Relaxed crystal structures

MnPtO4 (Cmmm), relaxed in r2SCAN:
{"group": "Cmmm", "cell": {"a": 6.29, "b": 6.326, "c": 3.026}, "sites": [["Mn", "2a", 0, 0, 0], ["Pt", "2c", 0.5, 0, 0.5], ["O", "4h", 0.1848, 0, 0.5], ["O", "4i", 0, 0.2976, 0]]}

Mn2Hg15O3 (C2/m), relaxed in r2SCAN:
{"group": "C2/m", "cell": {"a": 5.705, "b": 2.987, "c": 51.819, "beta": 92.52}, "sites": [["O", "2a", 0, 0, 0], ["Mn", "4i", 0.6267, 0, 0.026], ["O", "4i", 0.2883, 0, 0.0415], ["Hg", "4i", 0.3348, 0, 0.0922], ["Hg", "4i", 0.3579, 0, 0.1511], ["Hg", "4i", 0.381, 0, 0.2096], ["Hg", "4i", 0.4048, 0, 0.2677], ["Hg", "4i", 0.4277, 0, 0.3257], ["Hg", "4i", 0.4517, 0, 0.3838], ["Hg", "4i", 0.476, 0, 0.4421], ["Hg", "2d", 0.5, 0, 0.5]]}

MnHg7O2 (C2/m), relaxed in r2SCAN:
{"group": "C2/m", "cell": {"a": 5.192, "b": 3.111, "c": 50.764, "beta": 91.5}, "sites": [["Hg", "4i", 0.0076, 0, 0.0308], ["O", "4i", 0.0371, 0, 0.0819], ["Mn", "4i", 0.7155, 0, 0.1], ["O", "4i", 0.394, 0, 0.1184], ["Hg", "4i", 0.423, 0, 0.1685], ["Hg", "4i", 0.438, 0, 0.2291], ["Hg", "4i", 0.4521, 0, 0.2897], ["Hg", "4i", 0.4656, 0, 0.3499], ["Hg", "4i", 0.4794, 0, 0.4098], ["Hg", "4i", 0.4931, 0, 0.4698]]}

Mn2Hg15O3 (P1), relaxed in r2SCAN:
{"group": "P1", "cell": {"a": 3.031, "b": 3.199, "c": 51.682, "alpha": 89.98, "beta": 89.59, "gamma": 62.35}, "sites": [["Mn", "1a", 0, 0, 0], ["Mn", "1a", 0.4566, 0.2966, 0.0578], ["Hg", "1a", 0.6384, 0.722, 0.9357], ["Hg", "1a", 0.651, 0.7128, 0.8783], ["Hg", "1a", 0.6631, 0.7068, 0.82], ["Hg", "1a", 0.6741, 0.7019, 0.7616], ["Hg", "1a", 0.683, 0.6989, 0.7037], ["Hg", "1a", 0.6895, 0.6988, 0.6458], ["Hg", "1a", 0.6965, 0.697, 0.5879], ["Hg", "1a", 0.7059, 0.692, 0.53], ["Hg", "1a", 0.7172, 0.6856, 0.4719], ["Hg", "1a", 0.7284, 0.6835, 0.4138], ["Hg", "1a", 0.7414, 0.678, 0.3557], ["Hg", "1a", 0.7514, 0.6764, 0.2979], ["Hg", "1a", 0.762, 0.6697, 0.2398], ["Hg", "1a", 0.7687, 0.6676, 0.1816], ["Hg", "1a", 0.7794, 0.6576, 0.1227], ["O", "1a", 0.3705, 0.2616, 0.0202], ["O", "1a", 0.6381, 0.7169, 0.982], ["O", "1a", 0.7683, 0.6606, 0.0704]]}

MnHg7O2 (C2/m), relaxed in r2SCAN:
{"group": "C2/m", "cell": {"a": 5.19, "b": 3.091, "c": 51.14, "beta": 91.58}, "sites": [["Hg", "2a", 0, 0, 0], ["O", "4i", 0.0295, 0, 0.0539], ["Mn", "4i", 0.7061, 0, 0.0716], ["O", "4i", 0.3839, 0, 0.0899], ["Hg", "4i", 0.4132, 0, 0.1399], ["Hg", "4i", 0.429, 0, 0.2002], ["Hg", "4i", 0.4438, 0, 0.2604], ["Hg", "4i", 0.4578, 0, 0.3204], ["Hg", "4i", 0.4716, 0, 0.3802], ["Hg", "4i", 0.4856, 0, 0.44], ["Hg", "2d", 0.5, 0, 0.5]]}

MnHg8O (C2/m), relaxed in r2SCAN:
{"group": "C2/m", "cell": {"a": 5.486, "b": 3.65, "c": 48.456, "beta": 90.67}, "sites": [["Mn", "4i", 0.1818, 0, 0.4761], ["Hg", "4i", 0.2062, 0, 0.6386], ["Hg", "4i", 0.2391, 0, 0.4168], ["Hg", "4i", 0.2434, 0, 0.7495], ["Hg", "4i", 0.2437, 0, 0.8605], ["Hg", "4i", 0.2492, 0, 0.306], ["Hg", "4i", 0.2506, 0, 0.0837], ["Hg", "4i", 0.2535, 0, 0.9721], ["Hg", "4i", 0.258, 0, 0.1949], ["O", "4i", 0.1809, 0, 0.5217]]}

MnHg8O (C2/m), relaxed in PBEsol:
{"group": "C2/m", "cell": {"a": 5.428, "b": 3.624, "c": 43.145, "beta": 90.4}, "sites": [["Mn", "4i", 0.1786, 0, 0.4713], ["Hg", "4i", 0.2053, 0, 0.6394], ["Hg", "4i", 0.4594, 0, 0.4163], ["Hg", "4i", 0.2169, 0, 0.7496], ["Hg", "4i", 0.0887, 0, 0.8611], ["Hg", "4i", 0.1613, 0, 0.3056], ["Hg", "4i", 0.2976, 0, 0.0833], ["Hg", "4i", 0.312, 0, 0.9723], ["Hg", "4i", 0.402, 0, 0.195], ["O", "4i", 0.1903, 0, 0.5221]]}
